Relaxed structures from a DFT study of an ordered monolayer of the carboxylic acid C3H6O2 (R-COOH → RCOO* + ½ H2, R = ethyl) on bare Cu(100)

They can include metastable forms, forms that only their symmetry keeps from distorting, and reference structures, such as a clean host or a free molecule. Many lattices were held, and may come from another functional. Learned potentials proposed many of the starting structures, and made any amorphous part.

A slab (6 C, 24 Cu, 10 H and 4 O atoms), relaxed in rev-vdW-DF2 with the first 12 atoms held:
44
Lattice="-5.035 5.035 0 -2.5175 -5.035 0 0 0 30" pbc="T T F"
Cu -3.776 -1.259 1
Cu -1.259 -1.259 1
Cu -6.294 1.259 1
Cu -3.776 1.259 1
Cu -1.259 1.259 1
Cu -3.776 3.776 1
Cu -2.518 -2.517 2.78
Cu -5.035 0 2.78
Cu -2.518 0 2.78
Cu 0 0 2.78
Cu -5.035 2.518 2.78
Cu -2.518 2.518 2.78
Cu -6.277 -1.269 4.598
Cu -1.279 -1.265 4.621
Cu -6.273 1.282 4.625
Cu -1.284 1.283 4.63
Cu -3.777 -1.254 4.659
Cu -3.772 1.22 4.656
Cu -2.517 -5.025 6.299
Cu -2.514 2.507 6.439
Cu -5.053 2.551 6.422
Cu -2.512 -2.558 6.47
Cu -5.041 0.02 6.478
Cu -2.46 -0.015 6.505
O -3.753 2.671 8.087
O -2.816 -2.425 8.41
O -5.58 -0.231 8.395
O -2.436 -0.19 8.478
C -6.197 -1.273 8.781
C -2.757 -1.302 9.017
H -5.561 1.981 9.909
H -5.234 4.518 9.958
C -4.395 3.813 10.112
H -4.323 -3.091 10.434
C -3.125 -1.275 10.49
H -3.933 -0.528 10.577
C -4.88 2.462 10.626
H -6.24 -0.722 10.83
H -4.033 1.777 10.778
H -2.272 -0.844 11.043
H -2.698 -3.323 11.091
C -3.547 -2.625 11.06
H -5.401 2.584 11.589
H -3.936 -2.509 12.085

A slab (6 C, 24 Cu, 10 H and 4 O atoms), relaxed in rev-vdW-DF2 with the first 12 atoms held:
44
Lattice="-5.035 5.035 0 -2.5175 -5.035 0 0 0 30" pbc="T T F"
Cu -3.776 -1.259 1
Cu -1.259 -1.259 1
Cu -6.294 1.259 1
Cu -3.776 1.259 1
Cu -1.259 1.259 1
Cu -3.776 3.776 1
Cu -2.518 -2.517 2.78
Cu -5.035 0 2.78
Cu -2.518 0 2.78
Cu 0 0 2.78
Cu -5.035 2.518 2.78
Cu -2.518 2.518 2.78
Cu -3.803 -1.235 4.63
Cu -1.239 -1.236 4.622
Cu -6.275 1.248 4.596
Cu -1.276 1.254 4.619
Cu -3.774 1.265 4.659
Cu -3.772 3.738 4.655
Cu -2.513 -2.508 6.296
Cu -2.533 -5.003 6.42
Cu -5.029 -0.012 6.436
Cu -4.971 -2.532 6.508
Cu -2.509 -0.04 6.465
Cu -5.036 2.539 6.477
O -6.261 0.152 8.084
O -2.796 0.093 8.406
O -5.576 2.286 8.393
O -2.418 2.328 8.482
C -6.187 1.242 8.781
C -2.737 1.214 9.017
H -0.48 -0.567 9.915
H -2.713 -3.058 9.961
C -6.897 1.285 10.114
H -4.276 -0.603 10.409
C -3.109 1.231 10.49
C -7.362 -0.072 10.633
H -3.925 1.97 10.576
H -6.505 -0.741 10.793
H -6.231 1.797 10.829
H -2.263 1.669 11.049
H -2.662 -0.811 11.101
C -3.521 -0.126 11.052
H -0.336 0.047 11.593
H -3.932 -0.016 12.068

A slab (6 C, 24 Cu, 10 H and 4 O atoms), relaxed in rev-vdW-DF2 with the first 12 atoms held:
44
Lattice="5.035 0 0 0 7.5525 0 0 0 30" pbc="T T F"
Cu 1.259 1.259 1
Cu 3.776 1.259 1
Cu 1.259 3.776 1
Cu 3.776 3.776 1
Cu 1.259 6.294 1
Cu 3.776 6.294 1
Cu 0 0 2.78
Cu 2.518 0 2.78
Cu 0 2.518 2.78
Cu 2.518 2.518 2.78
Cu 0 5.035 2.78
Cu 2.518 5.035 2.78
Cu 1.264 1.272 4.595
Cu 3.774 1.278 4.604
Cu 1.264 6.269 4.636
Cu 3.754 6.277 4.619
Cu 1.261 3.783 4.655
Cu 3.792 3.768 4.66
Cu 5.006 0.008 6.304
Cu 2.551 2.513 6.432
Cu 2.503 7.509 6.419
Cu 0.031 2.539 6.467
Cu 2.51 5.022 6.489
Cu 0.004 5.107 6.491
O 2.388 1.272 8.066
O 0.269 1.992 8.386
O 2.699 4.488 8.388
O 4.859 5.161 8.463
C 1.294 1.345 8.759
C 3.815 4.653 8.991
H 0.673 7.174 9.757
H 3.194 7.197 9.925
C 1.22 0.545 10.037
H 3.593 3.105 10.377
H 0.996 3.881 10.44
C 3.887 4.168 10.425
C 2.569 0.185 10.65
H 0.571 1.088 10.742
H 3.122 1.085 10.959
H 3.095 4.677 10.998
C 0.219 4.322 11.078
H 0.474 5.383 11.223
H 2.431 7.102 11.538
H 0.236 3.832 12.065

A slab (24 Cu atoms), relaxed in rev-vdW-DF2 with the first 12 atoms held:
24
Lattice="-5.035 5.035 0 -2.5175 -5.035 0 0 0 30" pbc="T T F"
Cu -3.776 -1.259 1
Cu -1.259 -1.259 1
Cu -6.294 1.259 1
Cu -3.776 1.259 1
Cu -1.259 1.259 1
Cu -3.776 3.776 1
Cu -2.518 -2.517 2.78
Cu -5.035 0 2.78
Cu -2.518 0 2.78
Cu 0 0 2.78
Cu -5.035 2.518 2.78
Cu -2.518 2.518 2.78
Cu -3.776 -1.259 4.625
Cu -1.259 -1.258 4.624
Cu -6.294 1.259 4.624
Cu -3.777 1.26 4.625
Cu -1.259 1.259 4.624
Cu -3.776 3.777 4.624
Cu -2.517 -2.519 6.422
Cu -5.036 0.001 6.422
Cu -2.518 0 6.422
Cu 0 0.001 6.422
Cu -5.035 2.52 6.422
Cu -2.517 2.518 6.422

A slab (6 C, 28 Cu, 10 H and 4 O atoms), relaxed in rev-vdW-DF2 with the first 14 atoms held:
48
Lattice="-7.5525 2.5175 0 -2.5175 -5.035 0 0 0 30" pbc="T T F"
Cu -3.776 -3.776 1
Cu -8.811 -1.259 1
Cu -6.294 -1.259 1
Cu -3.776 -1.259 1
Cu -1.259 -1.259 1
Cu -6.294 1.259 1
Cu -3.776 1.259 1
Cu -7.553 -2.517 2.78
Cu -5.035 -2.518 2.78
Cu -2.518 -2.518 2.78
Cu -7.553 0 2.78
Cu -5.035 0 2.78
Cu -2.518 0 2.78
Cu 0 0 2.78
Cu -3.77 -1.253 4.614
Cu -1.252 -1.251 4.632
Cu -6.303 -1.249 4.622
Cu -3.796 1.246 4.646
Cu -3.765 -3.802 4.657
Cu -8.827 -1.262 4.651
Cu -6.273 1.272 4.658
Cu -5.031 -2.547 6.334
Cu -7.577 0.013 6.373
Cu -10.054 -2.503 6.502
Cu -7.498 -2.471 6.501
Cu -2.53 -2.518 6.466
Cu -5.069 -0.009 6.482
Cu -2.517 0.024 6.466
O -2.708 -1.168 8.154
O -4.853 -0.491 8.411
O -7.326 2.207 8.433
O -7.605 -2.48 8.475
C -3.805 -1.066 8.838
C -8.714 -2.779 9.03
H -3.863 -3.79 9.442
H -5.49 -3.062 9.63
C -4.482 -3.131 10.07
C -3.856 -1.728 10.195
H -6.849 -0.132 10.316
C -6.191 1.934 10.512
H -2.836 -1.792 10.602
H -8.167 1.032 10.565
H -5.155 1.718 10.812
H -4.471 -1.1 10.859
C -7.137 0.782 10.859
H -9.013 -2.18 11.044
H -4.565 -3.594 11.067
H -7.116 0.574 11.941

A slab (6 C, 28 Cu, 10 H and 4 O atoms), relaxed in rev-vdW-DF2 with the first 14 atoms held:
48
Lattice="-7.5525 2.5175 0 -2.5175 -5.035 0 0 0 30" pbc="T T F"
Cu -3.776 -3.776 1
Cu -8.811 -1.259 1
Cu -6.294 -1.259 1
Cu -3.776 -1.259 1
Cu -1.259 -1.259 1
Cu -6.294 1.259 1
Cu -3.776 1.259 1
Cu -7.553 -2.517 2.78
Cu -5.035 -2.518 2.78
Cu -2.518 -2.518 2.78
Cu -7.553 0 2.78
Cu -5.035 0 2.78
Cu -2.518 0 2.78
Cu 0 0 2.78
Cu -3.77 -1.253 4.612
Cu -1.252 -1.251 4.631
Cu -6.303 -1.25 4.623
Cu -3.796 1.245 4.647
Cu -3.765 -3.803 4.656
Cu -8.826 -1.262 4.65
Cu -6.272 1.272 4.658
Cu -5.03 -2.55 6.333
Cu -7.575 0.019 6.372
Cu -10.054 -2.496 6.498
Cu -7.497 -2.467 6.506
Cu -2.528 -2.517 6.465
Cu -5.07 -0.011 6.482
Cu -2.518 0.023 6.467
O -2.707 -1.184 8.151
O -4.849 -0.5 8.406
O -7.335 2.208 8.428
O -7.612 -2.492 8.481
C -3.806 -1.084 8.832
C -8.724 -2.795 9.028
H -3.858 -3.814 9.427
H -5.49 -3.091 9.601
C -4.485 -3.159 10.05
C -3.865 -1.754 10.185
H -6.875 -0.171 10.261
H -8.189 0.994 10.522
C -6.209 1.888 10.503
H -2.848 -1.817 10.599
H -4.486 -1.131 10.848
C -7.164 0.733 10.82
H -5.175 1.66 10.803
H -4.577 -3.624 11.045
H -9.029 -2.236 11.054
H -7.152 0.505 11.897

A slab (6 C, 28 Cu, 10 H and 4 O atoms), relaxed in rev-vdW-DF2 with the first 14 atoms held:
48
Lattice="-7.5525 2.5175 0 -2.5175 -5.035 0 0 0 30" pbc="T T F"
Cu -3.776 -3.776 1
Cu -8.811 -1.259 1
Cu -6.294 -1.259 1
Cu -3.776 -1.259 1
Cu -1.259 -1.259 1
Cu -6.294 1.259 1
Cu -3.776 1.259 1
Cu -7.553 -2.517 2.78
Cu -5.035 -2.518 2.78
Cu -2.518 -2.518 2.78
Cu -7.553 0 2.78
Cu -5.035 0 2.78
Cu -2.518 0 2.78
Cu 0 0 2.78
Cu -8.847 -1.259 4.633
Cu -6.265 -1.264 4.61
Cu -1.258 -1.238 4.619
Cu -6.282 1.256 4.626
Cu -3.789 -3.762 4.68
Cu -3.784 -1.262 4.657
Cu -3.763 1.228 4.661
Cu -7.554 -0.026 6.34
Cu -7.544 -2.482 6.364
Cu -10.025 -2.511 6.495
Cu -5.045 -2.526 6.487
Cu -2.49 -2.524 6.474
Cu -2.524 -0.006 6.459
Cu -5.076 0.058 6.523
O -2.344 -1.074 8.184
O -5.163 -2.421 8.437
O -0.201 -0.383 8.43
O -5.285 -0.155 8.476
C -1.258 -0.927 8.872
C -5.267 -1.3 9.039
H -8.501 -1.045 9.713
H -2.652 -3.104 9.882
C -1.649 -2.955 10.309
C -1.262 -1.471 10.284
C -5.389 -1.332 10.552
H -6.728 -3.047 10.681
H -7.818 1.218 10.718
H -6.107 -0.549 10.843
H -5.014 -3.451 10.869
H -4.411 -1.002 10.95
H -1.993 -0.883 10.866
C -5.777 -2.698 11.114
H -9.195 -0.822 11.341
H -5.884 -2.65 12.209

A slab (3 C, 16 Cu, 5 H and 2 O atoms), relaxed in rev-vdW-DF2 with the first 8 atoms held:
26
Lattice="2.5175 5.035 0 -5.035 0 0 0 0 30" pbc="T T F"
Cu -3.776 1.259 1
Cu -1.259 1.259 1
Cu -1.259 3.776 1
Cu 1.259 3.776 1
Cu -2.518 0 2.78
Cu 0 0 2.78
Cu -2.518 2.518 2.78
Cu 0 2.518 2.78
Cu -3.777 1.275 4.639
Cu -1.262 1.267 4.625
Cu -1.24 3.768 4.648
Cu 1.244 3.758 4.67
Cu -2.492 5.018 6.348
Cu -2.501 0.001 6.476
Cu -0.017 2.541 6.515
Cu -2.541 2.551 6.469
O -2.379 1.348 8.151
O -0.291 2.152 8.473
C -1.301 1.491 8.859
H 1.411 3.784 9.344
H -2.037 4.584 9.566
C 1.994 4.447 10.001
C -1.226 0.771 10.185
H -2.244 0.629 10.577
H -0.653 1.4 10.884
H -2.929 3.943 10.975

A slab (3 C, 16 Cu, 5 H and 2 O atoms), relaxed in rev-vdW-DF2 with the first 8 atoms held:
26
Lattice="5.035 0 0 0 5.035 0 0 0 30" pbc="T T F"
Cu 1.259 1.259 1
Cu 3.776 1.259 1
Cu 1.259 3.776 1
Cu 3.776 3.776 1
Cu 0 0 2.78
Cu 2.518 0 2.78
Cu 0 2.518 2.78
Cu 2.518 2.518 2.78
Cu 1.259 1.247 4.624
Cu 3.779 1.241 4.625
Cu 1.269 3.788 4.644
Cu 3.763 3.798 4.658
Cu 5.013 2.51 6.329
Cu 2.511 2.556 6.456
Cu 0.017 4.981 6.531
Cu 2.543 5.025 6.466
O 2.365 1.218 8.102
O 0.295 0.407 8.495
C 1.264 1.172 8.787
H 2.751 3.49 9.5
H 0.311 2.834 9.642
C 1.107 2.129 9.948
C 2.367 2.892 10.342
H 3.166 2.204 10.655
H 0.688 1.556 10.792
H 2.15 3.577 11.176

A slab (3 C, 16 Cu, 5 H and 2 O atoms), relaxed in rev-vdW-DF2 with the first 8 atoms held:
26
Lattice="5.035 0 0 0 5.035 0 0 0 30" pbc="T T F"
Cu 1.259 1.259 1
Cu 3.776 1.259 1
Cu 1.259 3.776 1
Cu 3.776 3.776 1
Cu 0 0 2.78
Cu 2.518 0 2.78
Cu 0 2.518 2.78
Cu 2.518 2.518 2.78
Cu 1.256 1.247 4.623
Cu 3.78 1.241 4.626
Cu 1.268 3.789 4.645
Cu 3.767 3.799 4.658
Cu 5.02 2.519 6.333
Cu 2.518 2.548 6.447
Cu 0.008 4.995 6.544
Cu 2.534 5.009 6.456
O 2.372 1.199 8.075
O 0.284 0.456 8.511
C 1.288 1.177 8.791
H 2.949 3.371 9.536
H 0.482 2.887 9.715
C 1.225 2.111 9.98
C 2.559 2.748 10.357
H 3.313 1.977 10.574
H 0.782 1.548 10.819
H 2.444 3.387 11.246
